Relaxed structures from a DFT study of interstitial H at the intrinsic stacking fault on (111) in BN (F-43m)

They can include metastable forms and reference structures, such as a clean host or a free molecule. Learned potentials proposed many of the starting structures, and made any amorphous part.

A guest at one site (B132HN132, charge +1), relaxed in r2SCAN:
265
Lattice="7.6573 -4.4209 0 0 8.8419 0 0 0 22.9619" pbc="T T T"
H 0.394 0.228 0.869
N 6.386 2.22 1.547
N 5.115 4.422 1.547
N 3.833 -2.211 1.552
N 6.389 -2.215 1.56
N 2.547 -0.002 1.56
N 5.107 0.002 1.552
N 1.271 2.208 1.56
N 3.827 2.21 1.552
N 0.001 4.426 1.552
N 2.554 4.423 1.552
N 1.275 6.641 1.56
N 0.027 0.017 1.776
B 5.108 -2.946 2.082
B 3.837 -0.739 2.083
B 6.383 -0.729 2.083
B 2.555 1.476 2.086
B 5.103 1.475 2.08
B 1.278 3.693 2.083
B 3.828 3.683 2.08
B 6.361 3.673 2.102
B 0.002 5.898 2.082
B 2.559 5.894 2.083
B 1.319 -0.76 2.166
B 0.001 1.523 2.166
N 5.11 -2.946 3.639
N 3.835 -0.736 3.641
N 6.385 -0.731 3.641
N 2.555 1.476 3.642
N 5.108 1.477 3.636
N 1.28 3.691 3.641
N 3.833 3.686 3.636
N 0.003 5.899 3.639
N 2.559 5.896 3.641
N 1.3 -0.745 3.685
N 0.004 1.5 3.685
N 6.381 3.685 3.651
B 6.379 -3.677 4.183
B 2.57 -1.478 4.188
B 5.111 -1.47 4.167
B 1.288 0.745 4.191
B 3.834 0.739 4.167
B 6.383 0.742 4.167
B 5.104 2.948 4.172
B 0.004 2.966 4.188
B 2.556 2.952 4.167
B 1.282 5.162 4.167
B 3.833 5.159 4.167
B 0.005 7.364 4.183
N 6.383 -3.681 5.729
N 2.563 -1.475 5.733
N 5.11 -1.471 5.723
N 1.283 0.741 5.733
N 3.833 0.739 5.722
N 6.384 0.741 5.722
N 5.106 2.949 5.724
N 0.004 2.959 5.733
N 2.556 2.951 5.722
N 1.28 5.162 5.723
N 3.833 5.159 5.722
N 0.003 7.37 5.729
B 5.109 0.003 6.247
B 3.831 2.213 6.248
B 2.556 4.424 6.247
B 3.836 -2.21 6.252
B 6.384 -2.205 6.252
B 0.003 0.003 6.253
B 2.56 0.002 6.254
B 1.281 2.217 6.254
B 6.382 2.212 6.25
B 0.003 4.428 6.252
B 5.106 4.423 6.25
B 1.282 6.633 6.252
N 3.834 -2.209 7.806
N 6.384 -2.208 7.805
N 0.003 0.002 7.805
N 2.557 0.002 7.806
N 5.108 0.002 7.803
N 1.279 2.214 7.806
N 3.831 2.213 7.803
N 6.383 2.213 7.804
N 0.003 4.426 7.806
N 2.555 4.424 7.803
N 5.107 4.423 7.804
N 1.279 6.634 7.805
B 5.108 -2.946 8.328
B 1.279 -0.735 8.327
B 3.832 -0.735 8.327
B 6.383 -0.734 8.327
B 0.003 1.477 8.327
B 2.555 1.476 8.327
B 5.107 1.476 8.326
B 1.279 3.688 8.327
B 3.831 3.686 8.326
B 6.383 3.686 8.327
B 0.002 5.898 8.328
B 2.556 5.896 8.327
N 5.107 -2.946 9.884
N 1.278 -0.735 9.883
N 3.831 -0.735 9.883
N 6.383 -0.735 9.883
N 0.002 1.476 9.883
N 2.554 1.476 9.883
N 5.106 1.475 9.883
N 1.278 3.686 9.883
N 3.83 3.686 9.883
N 6.382 3.686 9.883
N 0.001 5.897 9.884
N 2.554 5.896 9.883
B 6.382 -3.683 10.408
B 2.554 -1.472 10.408
B 5.106 -1.472 10.408
B 1.278 0.739 10.408
B 3.83 0.738 10.408
B 6.382 0.739 10.408
B 0.001 2.949 10.408
B 2.554 2.949 10.408
B 5.106 2.949 10.407
B 1.277 5.16 10.408
B 3.83 5.159 10.408
B 0.001 7.37 10.408
N 6.381 -3.683 11.98
N 2.553 -1.473 11.98
N 5.105 -1.473 11.98
N 1.276 0.738 11.98
N 3.829 0.738 11.98
N 6.381 0.738 11.98
N 0 2.948 11.98
N 2.553 2.948 11.98
N 5.105 2.948 11.979
N 1.276 5.159 11.98
N 3.829 5.159 11.98
N 0 7.369 11.98
B 5.105 -2.946 12.505
B 1.276 -0.736 12.505
B 3.828 -0.736 12.505
B 6.381 -0.736 12.505
B 0 1.474 12.505
B 2.552 1.475 12.505
B 5.105 1.474 12.505
B 1.276 3.685 12.505
B 3.828 3.685 12.505
B 6.381 3.685 12.505
B 0 5.895 12.505
B 2.552 5.895 12.505
N 5.103 -2.947 14.079
N 7.656 -2.947 14.079
N 1.275 -0.737 14.079
N 3.827 -0.736 14.079
N 6.38 -0.737 14.079
N 2.552 1.474 14.079
N 5.104 1.474 14.079
N 7.656 1.473 14.079
N 1.275 3.684 14.079
N 3.827 3.684 14.079
N 6.38 3.684 14.079
N 2.551 5.895 14.079
B 5.103 -1.473 14.597
B 7.656 -1.474 14.597
B 1.275 0.737 14.597
B 3.828 0.737 14.597
B 6.379 0.736 14.597
B 2.551 2.948 14.597
B 5.103 2.947 14.597
B 7.656 2.947 14.597
B 1.275 5.157 14.597
B 3.827 5.158 14.597
B 6.379 5.158 14.597
B 2.551 7.368 14.597
N 5.101 -1.474 16.163
N 7.655 -1.474 16.162
N 1.274 0.737 16.162
N 3.827 0.737 16.163
N 6.378 0.735 16.163
N 2.551 2.947 16.163
N 5.102 2.947 16.162
N 7.655 2.946 16.162
N 1.274 5.156 16.163
N 3.825 5.158 16.163
N 6.378 5.157 16.162
N 2.55 7.368 16.162
B 6.377 -2.21 16.674
B 2.551 0 16.674
B 5.102 -0.001 16.677
B 7.654 -0.002 16.676
B 1.274 2.211 16.674
B 3.827 2.21 16.676
B 6.378 2.208 16.674
B 2.549 4.42 16.677
B 5.1 4.42 16.674
B 7.654 4.42 16.672
B 1.274 6.629 16.674
B 3.825 6.631 16.676
N 6.375 -2.21 18.243
N 2.551 -0.001 18.244
N 5.101 -0.002 18.25
N 7.654 -0.003 18.246
N 1.274 2.211 18.244
N 3.826 2.21 18.247
N 6.376 2.207 18.244
N 2.548 4.42 18.25
N 5.098 4.42 18.244
N 7.653 4.42 18.24
N 1.273 6.628 18.243
N 3.823 6.631 18.246
B 7.653 -2.944 18.745
B 6.373 3.68 18.744
B 1.276 8.101 18.745
B 3.826 -0.738 18.762
B 6.376 -0.738 18.761
B 2.552 1.474 18.752
B 5.1 1.471 18.761
B 7.653 1.467 18.751
B 1.273 3.684 18.762
B 3.823 3.683 18.761
B 2.549 5.892 18.761
B 5.096 5.896 18.751
N 7.651 -2.945 20.315
N 3.825 -0.739 20.338
N 6.377 -0.738 20.337
N 2.551 1.474 20.327
N 5.098 1.471 20.337
N 7.652 1.465 20.324
N 1.271 3.684 20.338
N 3.822 3.681 20.337
N 6.372 3.68 20.314
N 2.548 5.893 20.337
N 5.094 5.896 20.324
N 1.274 8.1 20.315
B 7.653 -1.468 20.849
B 1.284 0.742 20.79
B 5.092 2.941 20.848
B 7.652 2.924 20.791
B 6.357 5.166 20.791
B 2.554 7.363 20.849
B 5.102 -1.473 20.854
B 3.825 0.732 20.854
B 6.373 0.734 20.853
B 2.545 2.948 20.854
B 1.275 5.157 20.854
B 3.821 5.154 20.853
N 5.108 -1.48 22.428
N 7.653 -1.471 22.424
N 1.261 0.729 22.389
N 3.817 0.731 22.428
N 6.376 0.74 22.425
N 2.541 2.942 22.428
N 5.095 2.943 22.422
N 7.647 2.943 22.39
N 1.272 5.165 22.428
N 3.828 5.153 22.425
N 6.372 5.153 22.39
N 2.552 7.365 22.424
B 7.618 4.399 22.525
B 2.558 -0.02 22.949
B 1.261 2.227 22.949
B 6.36 2.208 22.945
B 5.091 4.405 22.945
B 6.389 -2.2 22.952
B 5.102 -0.002 22.952
B 7.654 0.009 22.953
B 3.817 2.205 22.952
B 2.548 4.421 22.952
B 1.289 6.635 22.952
B 3.834 6.625 22.953

A guest at one site (B132HN132, charge +1), relaxed in r2SCAN:
265
Lattice="7.6573 -4.4209 0 0 8.8419 0 0 0 22.9619" pbc="T T T"
N 6.381 -2.216 1.543
N 2.553 -0.005 1.543
N 5.105 -0.005 1.543
N 1.276 2.205 1.543
N 3.829 2.205 1.543
N 6.381 2.205 1.543
N 0 4.416 1.543
N 2.553 4.415 1.543
N 5.105 4.416 1.543
N 1.276 6.626 1.543
N 3.829 6.626 1.543
N 0 8.836 1.543
B 3.829 -0.743 2.06
B 6.382 -0.743 2.06
B 0 1.468 2.06
B 2.553 1.467 2.06
B 5.105 1.468 2.06
B 1.276 3.678 2.059
B 3.829 3.678 2.059
B 6.381 3.678 2.06
B 0 5.889 2.059
B 2.553 5.888 2.059
B 5.105 5.889 2.059
B 1.276 8.099 2.06
N 3.829 -0.745 3.628
N 6.382 -0.745 3.629
N 0 1.466 3.629
N 2.553 1.466 3.629
N 5.105 1.466 3.629
N 1.277 3.676 3.628
N 3.829 3.676 3.628
N 6.381 3.676 3.629
N 0 5.887 3.628
N 2.553 5.886 3.626
N 5.105 5.887 3.628
N 1.276 8.097 3.628
B 5.106 -1.482 4.143
B 1.276 0.729 4.142
B 3.829 0.729 4.142
B 6.382 0.728 4.143
B 0.001 2.939 4.142
B 2.553 2.939 4.141
B 5.105 2.939 4.142
B 1.276 5.149 4.14
B 3.829 5.149 4.14
B 6.381 5.149 4.143
B 0 7.36 4.143
B 2.553 7.359 4.14
N 5.106 -1.484 5.714
N 1.276 0.727 5.715
N 3.829 0.727 5.715
N 6.382 0.727 5.715
N 0.001 2.937 5.716
N 2.553 2.938 5.715
N 5.104 2.937 5.716
N 1.276 5.147 5.712
N 3.829 5.147 5.712
N 6.381 5.148 5.715
N -0.001 7.358 5.714
N 2.553 7.355 5.71
B 6.382 -2.221 6.228
B 2.553 -0.017 6.22
B 5.107 -0.011 6.228
B 1.277 2.201 6.226
B 3.829 2.201 6.226
B 6.381 2.2 6.228
B 0.001 4.411 6.226
B 2.553 4.413 6.221
B 5.105 4.411 6.226
B 7.656 4.41 6.228
B 1.275 6.62 6.223
B 3.83 6.619 6.223
N 6.384 -2.222 7.802
N 2.553 -0.026 7.788
N 5.108 -0.012 7.802
N 1.281 2.201 7.81
N 3.825 2.201 7.81
N 6.379 2.199 7.802
N 0.004 4.409 7.803
N 2.553 4.415 7.798
N 5.102 4.409 7.803
N 7.655 4.409 7.802
N 1.274 6.617 7.797
N 3.831 6.617 7.797
B 3.838 -0.76 8.309
B 6.386 -0.749 8.318
B 2.553 1.443 8.282
B 0 1.461 8.318
B 5.106 1.461 8.318
B 7.653 1.463 8.313
B 1.283 3.683 8.303
B 3.822 3.683 8.303
B 6.377 3.672 8.318
B 2.553 5.891 8.31
B 5.109 5.884 8.313
B 1.268 8.082 8.309
N 2.553 1.236 9.827
N 5.121 -2.951 9.887
N 3.853 -0.785 9.884
N 6.393 -0.748 9.89
N 0.011 1.46 9.888
N 5.095 1.46 9.888
N 7.642 1.47 9.887
N 1.277 3.714 9.892
N 3.828 3.714 9.892
N 6.37 3.673 9.89
N 2.553 5.901 9.89
N 1.253 8.057 9.884
B 5.125 -1.491 10.416
B 1.237 0.647 10.403
B 3.869 0.647 10.403
B 6.38 0.727 10.418
B 0.002 2.938 10.429
B 5.104 2.938 10.429
B 7.638 2.93 10.416
B 6.383 5.148 10.418
B 1.251 5.213 10.425
B 3.854 5.213 10.425
B 2.553 7.355 10.416
H 2.554 2.004 10.458
B 2.553 3.388 10.531
N 6.384 -3.68 11.99
N 2.553 -1.471 11.989
N 5.111 -1.469 11.991
N 1.278 0.736 11.977
N 3.827 0.736 11.977
N 6.379 0.741 11.99
N 0.003 2.952 11.993
N 2.553 3.017 11.987
N 5.102 2.952 11.993
N 7.652 2.952 11.991
N 1.266 5.18 11.995
N 3.839 5.18 11.995
B 5.115 -2.934 12.531
B 3.829 -0.739 12.526
B 6.378 -0.73 12.527
B 0 1.476 12.524
B 2.553 1.46 12.513
B 5.106 1.476 12.524
B 7.648 1.487 12.531
B 1.249 3.712 12.545
B 3.857 3.712 12.545
B 6.385 3.691 12.527
B 2.553 5.91 12.534
B 1.276 8.103 12.526
N 5.108 -2.94 14.093
N 1.277 -0.732 14.089
N 3.829 -0.732 14.089
N 6.381 -0.731 14.091
N 0.002 1.478 14.088
N 2.553 1.484 14.072
N 5.104 1.478 14.088
N 7.655 1.481 14.093
N 1.273 3.694 14.093
N 3.833 3.694 14.093
N 6.381 3.69 14.091
N 2.553 5.902 14.093
B 6.382 -3.679 14.622
B 2.553 -1.467 14.623
B 5.106 -1.468 14.623
B 7.654 -1.469 14.623
B 1.274 0.742 14.616
B 3.831 0.742 14.616
B 6.381 0.742 14.622
B 2.553 2.956 14.617
B 5.109 2.951 14.623
B 1.274 5.168 14.626
B 3.831 5.168 14.626
B -0.001 7.374 14.623
N 6.382 -3.68 16.174
N 2.553 -1.469 16.174
N 5.105 -1.469 16.174
N 1.278 0.742 16.169
N 3.827 0.742 16.169
N 6.381 0.741 16.174
N 0 2.951 16.174
N 2.553 2.951 16.169
N 5.106 2.951 16.174
N 1.276 5.163 16.175
N 3.829 5.163 16.175
N 0.001 7.373 16.174
B 3.829 -2.206 16.701
B 6.381 -2.207 16.701
B 0.001 0.004 16.699
B 2.553 0.004 16.698
B 5.105 0.004 16.699
B 1.276 2.214 16.698
B 3.829 2.214 16.698
B 6.382 2.214 16.701
B 0 4.425 16.7
B 2.553 4.425 16.699
B 5.106 4.425 16.7
B 1.276 6.636 16.701
N 3.829 -2.208 18.256
N 6.381 -2.209 18.256
N 0.001 0.002 18.255
N 2.553 0.002 18.254
N 5.104 0.002 18.255
N 1.277 2.212 18.254
N 3.829 2.212 18.254
N 6.381 2.212 18.256
N 0 4.423 18.255
N 2.553 4.422 18.255
N 5.105 4.423 18.255
N 1.277 6.633 18.256
B 5.105 -2.946 18.779
B 1.277 -0.735 18.779
B 3.829 -0.735 18.779
B 6.381 -0.735 18.779
B 0.001 1.475 18.779
B 2.553 1.475 18.778
B 5.105 1.475 18.779
B 1.276 3.685 18.779
B 3.829 3.685 18.779
B 6.382 3.686 18.779
B 0 5.896 18.779
B 2.553 5.896 18.779
N 5.105 -2.948 20.338
N 1.277 -0.737 20.338
N 3.829 -0.737 20.338
N 6.381 -0.737 20.338
N 0 1.473 20.338
N 2.553 1.473 20.337
N 5.105 1.473 20.338
N 1.277 3.683 20.337
N 3.829 3.683 20.337
N 6.382 3.684 20.338
N 0 5.894 20.338
N 2.553 5.894 20.338
B 6.381 -3.685 20.859
B 5.105 -1.475 20.859
B 1.277 0.736 20.859
B 3.829 0.736 20.859
B 6.381 0.736 20.859
B 0 2.946 20.859
B 2.553 2.946 20.859
B 5.105 2.946 20.859
B 1.276 5.157 20.859
B 3.829 5.157 20.859
B 0 7.367 20.859
B 2.553 7.367 20.859
N 5.105 -1.477 22.421
N 1.277 0.734 22.421
N 3.829 0.734 22.421
N 6.381 0.734 22.421
N 0 2.944 22.421
N 2.553 2.944 22.421
N 5.105 2.944 22.421
N 1.276 5.155 22.421
N 3.829 5.155 22.421
N 6.381 5.155 22.421
N 0 7.365 22.421
N 2.553 7.365 22.421
B 6.381 -2.214 22.94
B 2.553 -0.004 22.94
B 5.105 -0.004 22.94
B 1.277 2.207 22.94
B 3.829 2.207 22.94
B 6.381 2.207 22.94
B 0 4.417 22.94
B 2.553 4.417 22.94
B 5.105 4.417 22.94
B 1.276 6.628 22.94
B 3.829 6.628 22.94
B 0 8.838 22.94

A guest at one site (B132HN132, charge +1), relaxed in r2SCAN:
265
Lattice="7.6573 -4.4209 0 0 8.8419 0 0 0 22.9619" pbc="T T T"
N 3.831 -2.207 1.54
N 6.384 -2.207 1.539
N 0.003 0.003 1.539
N 2.555 0.003 1.539
N 5.107 0.003 1.539
N 1.279 2.214 1.539
N 3.831 2.214 1.539
N 6.384 2.214 1.539
N 0.003 4.424 1.539
N 2.555 4.424 1.539
N 5.108 4.424 1.539
N 1.279 6.634 1.54
B 5.108 -2.943 2.058
B 1.279 -0.733 2.058
B 3.831 -0.733 2.058
B 6.384 -0.733 2.058
B 0.003 1.478 2.058
B 2.555 1.478 2.058
B 5.108 1.478 2.058
B 1.279 3.688 2.058
B 3.832 3.688 2.058
B 6.384 3.688 2.058
B 0.003 5.899 2.058
B 2.555 5.899 2.058
N 5.108 -2.94 3.623
N 1.279 -0.73 3.623
N 3.831 -0.73 3.623
N 6.383 -0.73 3.623
N 0.003 1.481 3.623
N 2.555 1.481 3.623
N 5.108 1.481 3.623
N 1.279 3.691 3.623
N 3.832 3.691 3.623
N 6.385 3.691 3.623
N 0.003 5.901 3.624
N 2.555 5.901 3.624
B 6.384 -3.676 4.139
B 2.555 -1.466 4.139
B 5.107 -1.466 4.139
B 1.279 0.745 4.139
B 3.831 0.745 4.139
B 6.384 0.744 4.14
B 0.003 2.956 4.138
B 2.556 2.956 4.138
B 5.109 2.955 4.139
B 1.279 5.166 4.14
B 3.832 5.165 4.139
B 0.003 7.376 4.139
N 6.384 -3.673 5.707
N 2.555 -1.464 5.709
N 5.106 -1.463 5.707
N 1.279 0.747 5.707
N 3.832 0.747 5.707
N 6.383 0.747 5.709
N 0.002 2.959 5.706
N 2.556 2.959 5.706
N 5.11 2.958 5.707
N 1.279 5.169 5.71
N 3.832 5.168 5.709
N 0.003 7.378 5.709
B 3.831 -2.2 6.222
B 6.382 -2.198 6.219
B 0.003 0.011 6.22
B 2.556 0.011 6.22
B 5.107 0.011 6.222
B 1.279 2.223 6.218
B 3.834 2.223 6.218
B 6.385 2.221 6.222
B 0.002 4.432 6.222
B 2.556 4.432 6.222
B 5.11 4.432 6.222
B 1.279 6.643 6.223
N 3.831 -2.198 7.796
N 6.38 -2.194 7.787
N 0.003 0.014 7.793
N 2.556 0.014 7.793
N 5.105 0.013 7.796
N 1.28 2.227 7.786
N 3.837 2.227 7.786
N 6.386 2.223 7.796
N 0.002 4.435 7.795
N 2.557 4.435 7.795
N 5.111 4.434 7.795
N 1.279 6.647 7.799
B 5.109 -2.934 8.307
B 7.654 -2.926 8.291
B 1.279 -0.719 8.304
B 3.83 -0.725 8.308
B 6.381 -0.722 8.306
B 2.564 1.496 8.29
B 5.108 1.487 8.306
B 1.279 3.699 8.304
B 3.836 3.7 8.304
B 6.387 3.696 8.307
B 0.003 5.907 8.308
B 2.556 5.907 8.307
N 5.11 -2.934 9.882
N 7.65 -2.918 9.855
N 1.278 -0.705 9.896
N 3.825 -0.726 9.889
N 6.379 -0.721 9.88
N 2.567 1.506 9.852
N 5.107 1.487 9.881
N 1.28 3.7 9.879
N 3.839 3.703 9.878
N 6.391 3.694 9.888
N 0.005 5.909 9.885
N 2.553 5.908 9.885
B 1.278 0.819 10.326
B 6.386 -3.673 10.398
B 2.548 -1.467 10.39
B 5.105 -1.463 10.404
B 7.653 -1.451 10.394
B 6.38 0.747 10.4
B 3.831 0.751 10.395
B 2.567 2.978 10.39
B 5.111 2.959 10.404
B 1.278 5.166 10.4
B 3.838 5.171 10.399
B 0.008 7.379 10.395
N 1.303 0.953 11.893
N 6.395 -3.684 11.983
N 5.098 -1.469 11.989
N 7.649 -1.46 11.982
H 1.658 0.021 11.983
N 3.821 0.748 11.982
N 6.372 0.731 11.986
N 7.654 2.921 12.001
N 2.581 2.995 11.981
N 5.116 2.952 11.988
N 1.276 5.148 11.991
N 3.845 5.164 11.986
N 2.543 7.343 12.004
B 5.111 -2.942 12.52
B 7.636 -2.921 12.514
B 3.834 -0.731 12.535
B 6.373 -0.737 12.518
B 7.635 1.417 12.529
B 5.107 1.476 12.519
B 2.595 1.564 12.507
B 1.279 3.686 12.517
B 3.849 3.699 12.518
B 6.378 3.685 12.532
B 2.572 5.839 12.532
B 1.245 7.706 12.676
N 3.828 -0.746 14.095
N 6.38 -0.749 14.09
N 7.649 1.449 14.099
N 0.006 1.46 14.077
N 2.553 1.471 14.075
N 5.104 1.464 14.09
N 1.278 3.675 14.089
N 3.835 3.676 14.091
N 6.382 3.673 14.096
N 2.562 5.87 14.098
N 5.11 5.886 14.09
N 1.272 8.043 14.103
B 5.111 -1.486 14.624
B 1.278 0.739 14.601
B 3.83 0.731 14.619
B 6.374 0.718 14.626
B 0.002 2.94 14.619
B 2.555 2.944 14.621
B 5.103 2.936 14.624
B 7.63 2.917 14.649
B 1.277 5.138 14.63
B 3.84 5.141 14.627
B 6.383 5.148 14.621
B 2.578 7.338 14.645
N 5.107 -1.484 16.175
N 1.279 0.721 16.156
N 3.828 0.728 16.171
N 6.379 0.724 16.177
N 0.002 2.936 16.171
N 2.554 2.938 16.172
N 5.106 2.937 16.176
N 7.654 2.932 16.182
N 1.278 5.146 16.177
N 3.834 5.147 16.178
N 6.385 5.149 16.172
N 2.558 7.353 16.18
B 6.384 -2.22 16.701
B 2.556 -0.009 16.698
B 5.105 -0.01 16.703
B 1.278 2.201 16.696
B 3.83 2.202 16.702
B 6.377 2.197 16.709
B 0 4.41 16.703
B 2.556 4.411 16.704
B 5.108 4.411 16.704
B 1.278 6.617 16.707
B 3.836 6.619 16.708
B 0 8.833 16.699
N 6.384 -2.218 18.255
N 2.553 -0.007 18.252
N 5.105 -0.008 18.256
N 1.278 2.201 18.25
N 3.83 2.203 18.255
N 6.382 2.202 18.258
N 0.001 4.412 18.255
N 2.555 4.413 18.256
N 5.108 4.413 18.256
N 1.278 6.623 18.256
N 3.832 6.623 18.258
N 0.003 8.835 18.252
B 3.83 -0.743 18.781
B 6.382 -0.744 18.781
B 0.002 1.467 18.779
B 2.554 1.467 18.779
B 5.105 1.466 18.782
B 1.278 3.677 18.78
B 3.831 3.677 18.781
B 6.383 3.677 18.781
B 0.001 5.887 18.782
B 2.555 5.887 18.782
B 5.108 5.888 18.782
B 1.278 8.099 18.78
N 3.83 -0.741 20.336
N 6.383 -0.741 20.336
N 0.002 1.47 20.335
N 2.554 1.469 20.335
N 5.106 1.469 20.337
N 1.278 3.679 20.335
N 3.831 3.68 20.337
N 6.384 3.68 20.336
N 0.002 5.89 20.337
N 2.555 5.89 20.337
N 5.108 5.89 20.337
N 1.278 8.101 20.336
B 5.107 -1.477 20.86
B 1.278 0.734 20.859
B 3.83 0.734 20.86
B 6.383 0.733 20.86
B 0.002 2.944 20.859
B 2.555 2.944 20.859
B 5.107 2.944 20.86
B 1.278 5.154 20.86
B 3.831 5.154 20.86
B 6.384 5.155 20.86
B 0.002 7.365 20.86
B 2.554 7.365 20.86
N 6.384 -3.685 22.418
N 2.555 -1.474 22.418
N 5.107 -1.474 22.419
N 1.279 0.736 22.418
N 3.831 0.736 22.419
N 6.383 0.736 22.419
N 0.002 2.947 22.418
N 2.555 2.947 22.418
N 5.107 2.947 22.419
N 1.279 5.157 22.418
N 3.831 5.157 22.419
N 0.003 7.368 22.418
B 3.831 -2.21 22.94
B 6.384 -2.21 22.939
B 0.003 0 22.939
B 2.555 0 22.939
B 5.107 0 22.94
B 1.279 2.211 22.939
B 3.831 2.211 22.939
B 6.384 2.211 22.94
B 0.002 4.421 22.939
B 2.555 4.421 22.939
B 5.108 4.421 22.94
B 1.279 6.632 22.939
